Relaxed crystal structures

HfTiGe4 (Amm2), relaxed in r2SCAN:
{"group": "Amm2", "cell": {"a": 3.709, "b": 3.725, "c": 14.726}, "sites": [["Hf", "2a", 0, 0, 0], ["Ti", "2b", 0.5, 0, 0.2132], ["Ge", "2a", 0, 0, 0.3533], ["Ge", "2a", 0, 0, 0.6723], ["Ge", "2b", 0.5, 0, 0.5525], ["Ge", "2b", 0.5, 0, 0.8527]]}

HfTi2Ge (Cmcm), relaxed in PBEsol:
{"group": "Cmcm", "cell": {"a": 3.797, "b": 19.037, "c": 3.795}, "sites": [["Hf", "4c", 0, 0.1963, 0.25], ["Ti", "4c", 0, 0.5552, 0.25], ["Ti", "4c", 0, 0.9434, 0.25], ["Ge", "4c", 0, 0.3409, 0.25]]}
